Relaxed point defects in SiC (P63mc)

Each is one defect in a periodic cell, named by the atoms that it adds and removes. Nearby atoms may have rearranged, and its site needn't be the most stable one. Unless it was free, the lattice is the bulk crystal's, which may come from another functional.

One C vacancy (C31Si32), loosely relaxed in r2SCAN:
63
Lattice="7.6885 2.6634 -5.0479 -1.5377 7.9902 -5.0479 7.6885 2.6634 5.0479" pbc="T T T"
C 4.605 9.743 -8.238
C 7.649 9.875 -8.173
Si 3.061 8.889 -7.571
Si 6.152 8.899 -7.567
C 4.61 6.216 -5.683
C 3.065 8.887 -5.684
C 6.16 8.865 -5.671
C 9.214 8.867 -5.666
C 10.747 11.52 -5.687
C 7.676 6.171 -5.633
Si 4.626 9.768 -5.091
Si 12.278 12.394 -5.087
Si 7.525 4.351 -5.025
Si -0.016 7.124 -5.021
Si 3.076 7.112 -5.048
Si 6.158 7.079 -5.03
Si 9.223 7.086 -5.04
Si 7.692 9.762 -5.025
Si 10.755 9.754 -5.05
C 4.577 4.446 -3.191
C 10.808 4.473 -3.151
C 3.081 7.106 -3.152
C 9.267 7.122 -3.15
C 12.327 7.12 -3.194
C 4.636 9.731 -3.19
C 10.765 9.771 -3.152
C 1.518 4.469 -3.127
C 6.217 7.012 -3.135
C 7.693 9.763 -3.129
C 13.847 9.783 -3.139
Si 6.167 3.568 -2.723
Si -0.009 3.539 -2.503
Si 3.063 3.561 -2.514
Si 4.626 6.204 -2.529
Si 10.802 6.241 -2.537
Si 1.522 6.258 -2.508
Si 6.185 8.834 -2.521
Si 3.091 8.875 -2.537
Si 9.23 8.889 -2.506
Si 12.312 8.891 -2.533
Si 9.249 3.725 -2.423
Si 7.847 6.132 -2.43
C 6.2 3.574 -0.728
C 13.746 6.155 -0.714
C 1.494 0.902 -0.578
C 9.251 3.548 -0.56
C 3.08 3.554 -0.629
C 4.616 6.22 -0.636
C 7.7 6.232 -0.566
C 10.739 6.218 -0.635
C 6.154 8.87 -0.628
C 9.219 8.893 -0.609
Si 3.062 1.787 0.009
Si 4.634 4.446 -0.045
Si 7.703 4.445 0.011
Si 10.771 4.444 0.021
Si 6.153 7.106 0.012
Si 9.223 7.122 0.028
Si 12.266 7.098 -0.035
C 7.677 4.434 1.901
C 10.748 4.45 1.916
Si 6.144 3.526 2.48
Si 9.201 3.557 2.548

One C vacancy (C77Si78, charge +1, atomic moments summing to 0.4 μB), relaxed in r2SCAN:
155
Lattice="10.7639 2.6634 5.0479 6.1508 5.3268 -10.0958 -1.5377 7.9902 10.0958" pbc="T T T"
Si 7.715 6.211 -7.487
C 4.623 6.219 -5.67
C 10.766 6.214 -5.671
C 7.702 6.209 -5.63
Si 12.309 7.102 -5.052
Si 4.619 4.428 -5.044
Si 6.158 7.1 -5.021
Si 9.245 7.108 -5.029
C 4.616 4.438 -3.152
C 12.312 7.104 -3.154
C 15.407 7.129 -3.165
C 10.779 9.765 -3.151
C 13.878 9.773 -3.162
C 7.691 4.431 -3.144
C 6.152 7.101 -3.143
C 9.234 7.105 -3.143
C 7.695 9.766 -3.147
Si 3.076 3.549 -2.53
Si 6.152 3.546 -2.521
Si 4.612 6.212 -2.52
Si 7.694 6.212 -2.521
Si 10.771 6.214 -2.523
Si 13.843 6.222 -2.525
Si 6.154 8.879 -2.519
Si 9.234 8.88 -2.517
Si 12.312 8.872 -2.521
Si 15.372 8.87 -2.493
C 1.533 0.889 -0.639
C 6.146 3.55 -0.628
C 3.073 3.55 -0.631
C 4.612 6.213 -0.628
C 7.688 6.216 -0.631
C 10.769 6.216 -0.63
C 13.846 6.217 -0.633
C 6.15 8.879 -0.627
C 9.225 8.882 -0.625
C 12.307 8.881 -0.629
C 4.614 11.542 -0.63
C 7.681 11.547 -0.624
C 10.758 11.543 -0.625
C 13.837 11.543 -0.627
Si 3.063 1.777 -0.008
Si 4.611 4.438 -0.001
Si 7.685 4.44 -0.01
Si 10.765 4.437 -0.012
Si 3.075 7.098 -0.002
Si 6.15 7.101 -0.002
Si 9.225 7.103 -0.007
Si 12.307 7.103 -0.004
Si 4.612 9.764 -0.002
Si 7.685 9.77 -0.001
Si 10.762 9.768 0.001
Si 13.833 9.773 0.005
Si 6.143 12.439 -0.007
Si 9.22 12.432 0.001
C 3.044 1.783 1.896
C 1.533 4.402 1.889
C 4.612 4.437 1.897
C 7.682 4.44 1.883
C 10.761 4.438 1.883
C 3.073 7.093 1.895
C 6.149 7.103 1.894
C 9.221 7.105 1.886
C 12.307 7.103 1.888
C 4.615 9.768 1.896
C 7.682 9.777 1.897
C 10.764 9.766 1.897
C 13.84 9.765 1.896
C 9.222 12.431 1.9
C 12.3 12.427 1.896
C 15.377 12.427 1.899
C 6.13 12.465 1.898
Si 9.216 3.545 2.487
Si 3.085 3.553 2.532
Si 6.151 3.551 2.52
Si 1.533 6.21 2.526
Si 4.615 6.214 2.523
Si 7.687 6.215 2.513
Si 10.762 6.22 2.495
Si 3.077 8.875 2.523
Si 6.151 8.877 2.523
Si 9.225 8.879 2.52
Si 12.3 8.875 2.522
Si 4.618 11.536 2.53
Si 10.764 11.54 2.526
Si 13.839 11.54 2.527
Si 7.69 11.551 2.532
Si 9.222 14.199 2.531
Si 12.299 14.202 2.52
C 0.003 3.549 4.443
C 9.202 3.538 4.378
C 3.08 3.551 4.425
C 6.153 3.551 4.419
C 1.54 6.209 4.419
C 4.616 6.213 4.419
C 7.69 6.212 4.413
C 10.761 6.227 4.391
C 3.077 8.875 4.418
C 6.153 8.875 4.419
C 9.227 8.873 4.42
C 12.302 8.872 4.42
C 4.617 11.539 4.423
C 7.69 11.54 4.424
C 10.764 11.538 4.423
C 13.839 11.538 4.423
C 12.304 14.202 4.419
Si 4.622 4.441 5.048
Si 7.692 4.438 5.028
Si 10.731 4.44 4.95
Si 3.079 7.101 5.047
Si 6.153 7.1 5.045
Si 9.228 7.095 5.032
Si 12.299 7.094 5.031
Si 1.541 9.763 5.041
Si 4.615 9.757 5.048
Si 7.692 9.758 5.044
Si 10.765 9.76 5.045
Si 12.303 12.427 5.046
Si 13.841 15.094 5.026
Si 1.553 4.443 5.06
Si 6.156 12.412 5.066
Si 9.23 12.427 5.053
C 0 7.1 6.94
C 3.078 7.1 6.944
C 6.155 7.097 6.943
C 9.244 7.057 6.938
C 7.697 9.749 6.941
C 1.541 9.766 6.937
C 4.615 9.762 6.944
C 10.767 9.757 6.943
C 9.231 12.427 6.948
C 12.309 12.436 6.943
Si 1.539 6.218 7.574
Si 4.615 6.214 7.574
Si 7.686 6.216 7.576
Si 10.778 6.223 7.625
Si 0 8.879 7.552
Si 3.075 8.877 7.571
Si 6.152 8.874 7.571
Si 9.238 8.867 7.572
Si 7.694 11.533 7.572
Si 10.769 11.539 7.57
C 3.065 8.88 9.47
C 6.144 8.877 9.466
C 9.228 8.871 9.464
C 7.688 11.539 9.465
C 10.766 11.537 9.465
Si 6.142 7.105 10.096
Si 9.215 7.105 10.106
Si 4.606 9.766 10.094
Si 7.685 9.761 10.085
Si 10.765 9.761 10.093
C 4.602 9.764 11.992
C 7.686 9.757 11.978
Si 9.226 8.878 12.614
